Relaxed structures from a DFT study of iPrOH adsorbed on diamond(100)-(2×1), with one H on each dimer atom

They can include metastable forms and reference structures, such as a clean host or a free molecule. Learned potentials proposed many of the starting structures, and made any amorphous part.

A slab (C131H40O), relaxed in r2SCAN+rVV10 with the first 64 atoms held:
172
Lattice="10.0616 0 0 0 10.0616 0 0 0 29" pbc="T T F"
H 0 0.053 5.001
H 2.515 0.054 5
H 5.031 0.055 5
H 7.546 0.054 5
H 0 2.539 5.028
H 2.516 2.54 5.028
H 5.031 2.541 5.029
H 7.546 2.54 5.028
H 0 5.085 5
H 2.516 5.085 5
H 5.031 5.085 5.001
H 7.546 5.085 5
H 0 7.57 5.028
H 2.517 7.57 5.029
H 5.031 7.57 5.028
H 7.545 7.57 5.029
C 0 0.473 6.012
C 2.515 0.473 6.011
C 5.031 0.474 6.012
C 7.546 0.473 6.011
C 0 2.096 6.029
C 2.515 2.097 6.029
C 5.031 2.097 6.03
C 7.546 2.097 6.029
C 0 5.504 6.012
C 2.515 5.504 6.012
C 5.031 5.504 6.012
C 7.546 5.504 6.012
C 0 7.127 6.03
C 2.516 7.127 6.03
C 5.031 7.127 6.029
C 7.546 7.127 6.03
C 1.258 0.11 6.818
C 3.773 0.11 6.818
C 6.288 0.11 6.818
C 8.804 0.11 6.818
C 1.258 2.446 6.843
C 3.773 2.446 6.844
C 6.289 2.446 6.844
C 8.804 2.446 6.843
C 1.258 5.141 6.818
C 3.773 5.141 6.819
C 6.288 5.141 6.819
C 8.804 5.141 6.818
C 1.258 7.477 6.843
C 3.774 7.477 6.843
C 6.288 7.477 6.843
C 8.804 7.477 6.843
C 1.258 3.808 7.638
C 3.773 3.808 7.638
C 6.289 3.808 7.638
C 8.804 3.808 7.638
C 1.258 8.839 7.638
C 3.773 8.839 7.638
C 6.288 8.839 7.638
C 8.804 8.839 7.638
C 1.258 1.258 7.823
C 3.773 1.258 7.823
C 6.288 1.258 7.823
C 8.804 1.258 7.823
C 1.258 6.289 7.823
C 3.773 6.289 7.824
C 6.288 6.289 7.824
C 8.804 6.289 7.823
C 0 3.808 8.563
C 2.515 3.808 8.564
C 5.031 3.808 8.563
C 7.546 3.808 8.563
C 0 8.84 8.563
C 2.515 8.839 8.563
C 5.03 8.84 8.563
C 7.546 8.84 8.563
C 0 1.261 8.675
C 2.515 1.261 8.675
C 5.031 1.261 8.675
C 7.546 1.261 8.675
C 0 6.292 8.675
C 2.515 6.292 8.675
C 5.03 6.292 8.675
C 7.546 6.292 8.675
C 0 2.556 9.457
C 2.515 2.556 9.457
C 5.031 2.556 9.457
C 7.546 2.556 9.457
C 0 7.587 9.456
C 2.515 7.587 9.457
C 5.03 7.587 9.457
C 7.546 7.587 9.456
C 0 0.009 9.568
C 2.515 0.008 9.569
C 5.031 0.009 9.569
C 7.546 0.009 9.568
C 0 5.039 9.568
C 2.515 5.039 9.569
C 5.031 5.039 9.569
C 7.546 5.039 9.569
C 1.258 2.558 10.309
C 3.773 2.558 10.309
C 6.288 2.558 10.308
C 8.804 2.558 10.308
C 1.258 7.59 10.308
C 3.773 7.589 10.309
C 6.288 7.59 10.307
C 8.805 7.59 10.307
C 1.258 0.009 10.494
C 3.773 0.009 10.494
C 6.288 0.009 10.494
C 8.804 0.009 10.493
C 1.258 5.039 10.494
C 3.773 5.04 10.495
C 6.288 5.04 10.494
C 8.804 5.039 10.494
C 1.258 1.371 11.29
C 3.773 1.371 11.29
C 6.289 1.371 11.289
C 8.804 1.371 11.289
C 1.258 3.707 11.314
C 3.773 3.707 11.314
C 6.288 3.707 11.313
C 8.804 3.707 11.313
C 1.258 6.402 11.289
C 3.773 6.402 11.29
C 6.288 6.402 11.288
C 8.804 6.402 11.287
C 1.258 8.738 11.313
C 3.773 8.738 11.313
C 6.288 8.738 11.312
C 8.804 8.738 11.311
C 0 1.721 12.103
C 2.515 1.721 12.103
C 5.031 1.721 12.103
C 7.546 1.72 12.103
C 0 3.344 12.12
C 2.515 3.344 12.12
C 5.031 3.344 12.12
C 7.546 3.343 12.119
C -0.001 6.753 12.101
C 2.515 6.753 12.103
C 5.031 6.753 12.103
C 7.547 6.754 12.098
C 0 8.378 12.12
C 2.515 8.376 12.12
C 5.031 8.376 12.119
C 7.546 8.379 12.118
H 2.515 1.28 13.105
H 5.031 1.28 13.105
H 7.548 1.279 13.105
H 10.06 1.28 13.105
H 0 3.762 13.132
H 2.515 3.763 13.131
H 5.032 3.763 13.132
H 7.546 3.762 13.132
H 0.006 6.3 13.101
H 2.515 6.312 13.105
H 5.032 6.311 13.105
H 7.541 6.3 13.096
H 2.515 8.795 13.131
H 5.031 8.797 13.13
H 7.552 8.802 13.126
H 10.06 8.801 13.13
H 8.8 7.374 14.624
H 6.513 7.613 14.778
H 7.53 5.385 15.282
O 8.48 7.91 15.358
C 7.149 7.483 15.667
C 7.13 6.021 16.077
H 6.111 5.689 16.288
H 6.687 9.441 16.43
C 6.651 8.402 16.761
H 7.739 5.872 16.971
H 5.622 8.156 17.029
H 7.278 8.302 17.649

A slab (C131H40O), relaxed in r2SCAN+rVV10 with the first 64 atoms held:
172
Lattice="10.0616 0 0 0 10.0616 0 0 0 29" pbc="T T F"
H 0 0.053 5.001
H 2.515 0.054 5
H 5.031 0.055 5
H 7.546 0.054 5
H 0 2.539 5.028
H 2.516 2.54 5.028
H 5.031 2.541 5.029
H 7.546 2.54 5.028
H 0 5.085 5
H 2.516 5.085 5
H 5.031 5.085 5.001
H 7.546 5.085 5
H 0 7.57 5.028
H 2.517 7.57 5.029
H 5.031 7.57 5.028
H 7.545 7.57 5.029
C 0 0.473 6.012
C 2.515 0.473 6.011
C 5.031 0.474 6.012
C 7.546 0.473 6.011
C 0 2.096 6.029
C 2.515 2.097 6.029
C 5.031 2.097 6.03
C 7.546 2.097 6.029
C 0 5.504 6.012
C 2.515 5.504 6.012
C 5.031 5.504 6.012
C 7.546 5.504 6.012
C 0 7.127 6.03
C 2.516 7.127 6.03
C 5.031 7.127 6.029
C 7.546 7.127 6.03
C 1.258 0.11 6.818
C 3.773 0.11 6.818
C 6.288 0.11 6.818
C 8.804 0.11 6.818
C 1.258 2.446 6.843
C 3.773 2.446 6.844
C 6.289 2.446 6.844
C 8.804 2.446 6.843
C 1.258 5.141 6.818
C 3.773 5.141 6.819
C 6.288 5.141 6.819
C 8.804 5.141 6.818
C 1.258 7.477 6.843
C 3.774 7.477 6.843
C 6.288 7.477 6.843
C 8.804 7.477 6.843
C 1.258 3.808 7.638
C 3.773 3.808 7.638
C 6.289 3.808 7.638
C 8.804 3.808 7.638
C 1.258 8.839 7.638
C 3.773 8.839 7.638
C 6.288 8.839 7.638
C 8.804 8.839 7.638
C 1.258 1.258 7.823
C 3.773 1.258 7.823
C 6.288 1.258 7.823
C 8.804 1.258 7.823
C 1.258 6.289 7.823
C 3.773 6.289 7.824
C 6.288 6.289 7.824
C 8.804 6.289 7.823
C 0 3.808 8.563
C 2.515 3.808 8.563
C 5.031 3.808 8.563
C 7.546 3.809 8.563
C 0 8.84 8.563
C 2.515 8.839 8.563
C 5.031 8.839 8.563
C 7.546 8.839 8.563
C 0 1.261 8.675
C 2.515 1.261 8.675
C 5.031 1.261 8.675
C 7.546 1.261 8.675
C 0 6.292 8.675
C 2.515 6.292 8.675
C 5.031 6.292 8.675
C 7.546 6.292 8.675
C 0 2.556 9.457
C 2.515 2.556 9.457
C 5.031 2.556 9.457
C 7.546 2.556 9.457
C 0 7.587 9.456
C 2.515 7.587 9.456
C 5.03 7.587 9.457
C 7.546 7.587 9.456
C 0 0.008 9.569
C 2.515 0.008 9.569
C 5.031 0.008 9.569
C 7.546 0.008 9.569
C 0 5.039 9.568
C 2.515 5.039 9.569
C 5.031 5.039 9.569
C 7.546 5.039 9.569
C 1.258 2.558 10.308
C 3.773 2.558 10.308
C 6.288 2.558 10.309
C 8.804 2.558 10.308
C 1.258 7.589 10.308
C 3.772 7.589 10.308
C 6.288 7.589 10.308
C 8.804 7.589 10.307
C 1.258 0.009 10.494
C 3.773 0.009 10.495
C 6.288 0.009 10.494
C 8.804 0.009 10.494
C 1.258 5.04 10.494
C 3.773 5.04 10.494
C 6.288 5.039 10.494
C 8.804 5.039 10.493
C 1.258 1.371 11.289
C 3.773 1.371 11.289
C 6.288 1.371 11.289
C 8.804 1.371 11.289
C 1.258 3.707 11.313
C 3.773 3.707 11.313
C 6.288 3.707 11.314
C 8.804 3.707 11.313
C 1.258 6.402 11.289
C 3.772 6.403 11.287
C 6.287 6.401 11.289
C 8.805 6.402 11.286
C 1.258 8.738 11.313
C 3.773 8.738 11.313
C 6.287 8.738 11.313
C 8.805 8.738 11.312
C 0 1.722 12.103
C 2.515 1.721 12.103
C 5.03 1.721 12.103
C 7.546 1.721 12.102
C 0 3.344 12.12
C 2.515 3.344 12.12
C 5.03 3.344 12.12
C 7.547 3.344 12.119
C 0 6.752 12.101
C 2.515 6.752 12.102
C 5.028 6.752 12.102
C 7.547 6.751 12.099
C 0 8.375 12.12
C 2.515 8.375 12.12
C 5.03 8.374 12.12
C 7.546 8.375 12.118
H 0 1.281 13.105
H 2.516 1.281 13.105
H 5.03 1.28 13.105
H 7.546 1.281 13.105
H -0.001 3.764 13.131
H 2.516 3.764 13.131
H 5.027 3.762 13.132
H 7.55 3.761 13.132
H 0 6.309 13.103
H 2.518 6.312 13.105
H 5.019 6.322 13.105
H 7.559 6.296 13.094
H 0 8.794 13.131
H 2.517 8.792 13.132
H 5.027 8.787 13.134
H 7.55 8.806 13.127
H 6.267 5.175 14.501
H 6.67 7.419 14.731
H 8.493 5.884 15.356
O 6.056 7.044 15.372
C 6.347 5.648 15.493
H 4.29 5.245 15.973
C 7.754 5.429 16.021
H 7.981 4.362 16.094
C 5.281 5.062 16.391
H 5.421 3.986 16.5
H 7.861 5.879 17.01
H 5.328 5.523 17.38

A slab (C131H40O), relaxed in r2SCAN+rVV10 with the first 64 atoms held:
172
Lattice="10.0616 0 0 0 10.0616 0 0 0 29" pbc="T T F"
H 0 0.053 5.001
H 2.515 0.054 5
H 5.031 0.055 5
H 7.546 0.054 5
H 0 2.539 5.028
H 2.516 2.54 5.028
H 5.031 2.541 5.029
H 7.546 2.54 5.028
H 0 5.085 5
H 2.516 5.085 5
H 5.031 5.085 5.001
H 7.546 5.085 5
H 0 7.57 5.028
H 2.517 7.57 5.029
H 5.031 7.57 5.028
H 7.545 7.57 5.029
C 0 0.473 6.012
C 2.515 0.473 6.011
C 5.031 0.474 6.012
C 7.546 0.473 6.011
C 0 2.096 6.029
C 2.515 2.097 6.029
C 5.031 2.097 6.03
C 7.546 2.097 6.029
C 0 5.504 6.012
C 2.515 5.504 6.012
C 5.031 5.504 6.012
C 7.546 5.504 6.012
C 0 7.127 6.03
C 2.516 7.127 6.03
C 5.031 7.127 6.029
C 7.546 7.127 6.03
C 1.258 0.11 6.818
C 3.773 0.11 6.818
C 6.288 0.11 6.818
C 8.804 0.11 6.818
C 1.258 2.446 6.843
C 3.773 2.446 6.844
C 6.289 2.446 6.844
C 8.804 2.446 6.843
C 1.258 5.141 6.818
C 3.773 5.141 6.819
C 6.288 5.141 6.819
C 8.804 5.141 6.818
C 1.258 7.477 6.843
C 3.774 7.477 6.843
C 6.288 7.477 6.843
C 8.804 7.477 6.843
C 1.258 3.808 7.638
C 3.773 3.808 7.638
C 6.289 3.808 7.638
C 8.804 3.808 7.638
C 1.258 8.839 7.638
C 3.773 8.839 7.638
C 6.288 8.839 7.638
C 8.804 8.839 7.638
C 1.258 1.258 7.823
C 3.773 1.258 7.823
C 6.288 1.258 7.823
C 8.804 1.258 7.823
C 1.258 6.289 7.823
C 3.773 6.289 7.824
C 6.288 6.289 7.824
C 8.804 6.289 7.823
C 0 3.808 8.563
C 2.516 3.808 8.563
C 5.031 3.808 8.563
C 7.546 3.808 8.563
C 0 8.84 8.563
C 2.515 8.839 8.563
C 5.031 8.84 8.563
C 7.546 8.839 8.563
C 0 1.261 8.675
C 2.516 1.261 8.675
C 5.031 1.261 8.675
C 7.546 1.261 8.675
C 0 6.292 8.675
C 2.515 6.292 8.675
C 5.031 6.292 8.675
C 7.546 6.292 8.675
C 0 2.555 9.456
C 2.516 2.555 9.456
C 5.031 2.556 9.457
C 7.546 2.555 9.457
C 0 7.587 9.456
C 2.515 7.587 9.457
C 5.031 7.587 9.457
C 7.546 7.587 9.457
C 0 0.008 9.569
C 2.516 0.008 9.569
C 5.031 0.008 9.569
C 7.546 0.008 9.569
C 0 5.039 9.568
C 2.515 5.039 9.569
C 5.031 5.039 9.569
C 7.546 5.039 9.569
C 1.258 2.558 10.307
C 3.773 2.558 10.309
C 6.288 2.558 10.308
C 8.804 2.558 10.308
C 1.258 7.589 10.308
C 3.773 7.589 10.309
C 6.288 7.589 10.308
C 8.804 7.589 10.308
C 1.258 0.009 10.494
C 3.773 0.009 10.494
C 6.288 0.009 10.494
C 8.804 0.009 10.494
C 1.258 5.038 10.493
C 3.773 5.039 10.495
C 6.289 5.039 10.494
C 8.804 5.039 10.494
C 1.258 1.371 11.289
C 3.773 1.371 11.29
C 6.288 1.371 11.289
C 8.804 1.371 11.289
C 1.258 3.705 11.312
C 3.772 3.707 11.314
C 6.288 3.706 11.313
C 8.805 3.706 11.314
C 1.258 6.401 11.288
C 3.773 6.401 11.289
C 6.288 6.402 11.289
C 8.803 6.401 11.289
C 1.258 8.738 11.313
C 3.773 8.738 11.313
C 6.288 8.738 11.313
C 8.804 8.738 11.313
C 0.001 1.722 12.102
C 2.515 1.722 12.103
C 5.031 1.721 12.103
C 7.546 1.721 12.102
C 0.002 3.344 12.12
C 2.515 3.345 12.121
C 5.031 3.344 12.12
C 7.546 3.343 12.119
C 0.001 6.753 12.099
C 2.515 6.752 12.102
C 5.031 6.752 12.103
C 7.546 6.753 12.102
C 0 8.375 12.119
C 2.515 8.375 12.12
C 5.031 8.375 12.12
C 7.546 8.376 12.119
H 0.002 1.281 13.104
H 2.514 1.282 13.106
H 5.031 1.281 13.105
H 7.547 1.281 13.105
H 0.018 3.759 13.129
H 2.507 3.761 13.133
H 5.031 3.763 13.131
H 7.543 3.76 13.131
H 0.001 6.306 13.099
H 2.517 6.305 13.102
H 5.031 6.31 13.105
H 7.542 6.314 13.105
H 0 8.796 13.13
H 2.515 8.796 13.131
H 5.031 8.795 13.131
H 7.546 8.795 13.131
H 8.862 5.059 14.46
H 0.953 5.758 15.042
H 9.251 2.769 15.299
O 0.666 4.889 15.342
C 9.3 4.913 15.459
H 7.804 3.477 16.038
C 8.891 3.55 15.971
H 9.168 7.014 15.953
C 8.844 6.049 16.355
H 7.755 6.07 16.43
H 9.317 3.377 16.962
H 9.262 5.934 17.358

A slab (C131H40O), relaxed in r2SCAN+rVV10 with the first 64 atoms held:
172
Lattice="10.0616 0 0 0 10.0616 0 0 0 29" pbc="T T F"
H 0 0.053 5.001
H 2.515 0.054 5
H 5.031 0.055 5
H 7.546 0.054 5
H 0 2.539 5.028
H 2.516 2.54 5.028
H 5.031 2.541 5.029
H 7.546 2.54 5.028
H 0 5.085 5
H 2.516 5.085 5
H 5.031 5.085 5.001
H 7.546 5.085 5
H 0 7.57 5.028
H 2.517 7.57 5.029
H 5.031 7.57 5.028
H 7.545 7.57 5.029
C 0 0.473 6.012
C 2.515 0.473 6.011
C 5.031 0.474 6.012
C 7.546 0.473 6.011
C 0 2.096 6.029
C 2.515 2.097 6.029
C 5.031 2.097 6.03
C 7.546 2.097 6.029
C 0 5.504 6.012
C 2.515 5.504 6.012
C 5.031 5.504 6.012
C 7.546 5.504 6.012
C 0 7.127 6.03
C 2.516 7.127 6.03
C 5.031 7.127 6.029
C 7.546 7.127 6.03
C 1.258 0.11 6.818
C 3.773 0.11 6.818
C 6.288 0.11 6.818
C 8.804 0.11 6.818
C 1.258 2.446 6.843
C 3.773 2.446 6.844
C 6.289 2.446 6.844
C 8.804 2.446 6.843
C 1.258 5.141 6.818
C 3.773 5.141 6.819
C 6.288 5.141 6.819
C 8.804 5.141 6.818
C 1.258 7.477 6.843
C 3.774 7.477 6.843
C 6.288 7.477 6.843
C 8.804 7.477 6.843
C 1.258 3.808 7.638
C 3.773 3.808 7.638
C 6.289 3.808 7.638
C 8.804 3.808 7.638
C 1.258 8.839 7.638
C 3.773 8.839 7.638
C 6.288 8.839 7.638
C 8.804 8.839 7.638
C 1.258 1.258 7.823
C 3.773 1.258 7.823
C 6.288 1.258 7.823
C 8.804 1.258 7.823
C 1.258 6.289 7.823
C 3.773 6.289 7.824
C 6.288 6.289 7.824
C 8.804 6.289 7.823
C 0 3.809 8.563
C 2.516 3.809 8.563
C 5.031 3.809 8.563
C 7.546 3.809 8.563
C 0 8.839 8.563
C 2.515 8.839 8.563
C 5.031 8.839 8.563
C 7.546 8.839 8.563
C 0 1.261 8.675
C 2.516 1.261 8.675
C 5.031 1.261 8.675
C 7.546 1.261 8.675
C 0 6.292 8.675
C 2.515 6.292 8.675
C 5.031 6.292 8.676
C 7.546 6.292 8.675
C 0 2.556 9.456
C 2.516 2.556 9.456
C 5.031 2.556 9.456
C 7.546 2.556 9.456
C 0 7.587 9.457
C 2.515 7.587 9.457
C 5.031 7.587 9.457
C 7.546 7.587 9.457
C 0 0.008 9.568
C 2.516 0.008 9.569
C 5.031 0.008 9.569
C 7.546 0.008 9.568
C 0 5.039 9.569
C 2.516 5.039 9.569
C 5.031 5.039 9.569
C 7.546 5.039 9.569
C 1.258 2.559 10.307
C 3.773 2.558 10.308
C 6.288 2.558 10.308
C 8.804 2.559 10.308
C 1.258 7.589 10.308
C 3.773 7.589 10.309
C 6.289 7.589 10.309
C 8.804 7.589 10.308
C 1.258 0.009 10.493
C 3.773 0.009 10.494
C 6.288 0.009 10.494
C 8.804 0.008 10.493
C 1.258 5.04 10.494
C 3.773 5.04 10.495
C 6.288 5.04 10.494
C 8.804 5.04 10.494
C 1.259 1.371 11.287
C 3.774 1.371 11.289
C 6.288 1.371 11.288
C 8.803 1.371 11.288
C 1.259 3.707 11.312
C 3.773 3.707 11.314
C 6.288 3.706 11.312
C 8.803 3.707 11.312
C 1.258 6.402 11.29
C 3.773 6.402 11.29
C 6.289 6.402 11.29
C 8.804 6.402 11.289
C 1.258 8.738 11.313
C 3.773 8.738 11.314
C 6.289 8.738 11.314
C 8.804 8.738 11.313
C 0 1.721 12.098
C 2.516 1.721 12.102
C 5.031 1.722 12.103
C 7.546 1.721 12.102
C 0.001 3.346 12.118
C 2.515 3.344 12.12
C 5.031 3.344 12.12
C 7.545 3.346 12.12
C 0 6.752 12.103
C 2.515 6.752 12.103
C 5.031 6.752 12.103
C 7.546 6.752 12.104
C 0 8.375 12.119
C 2.515 8.375 12.12
C 5.031 8.375 12.12
C 7.546 8.375 12.12
H 0.007 1.266 13.095
H 2.517 1.277 13.103
H 5.032 1.282 13.105
H 7.538 1.274 13.103
H 0.006 3.776 13.126
H 2.515 3.763 13.131
H 5.033 3.762 13.132
H 7.538 3.771 13.129
H -0.001 6.311 13.106
H 2.515 6.311 13.105
H 5.032 6.311 13.105
H 7.547 6.311 13.106
H 0.001 8.792 13.132
H 2.515 8.794 13.132
H 5.031 8.794 13.131
H 7.547 8.794 13.132
H 8.832 2.551 14.468
H 1.179 2.109 15.006
H 9.501 0.214 15.087
O 8.613 2.794 15.375
C 0.866 2.408 16.011
C 9.217 0.551 16.089
H 1.009 3.485 16.107
H 8.16 0.327 16.238
C 9.47 2.042 16.24
H 1.517 1.903 16.727
H 9.802 10.038 16.811
H 9.173 2.357 17.245
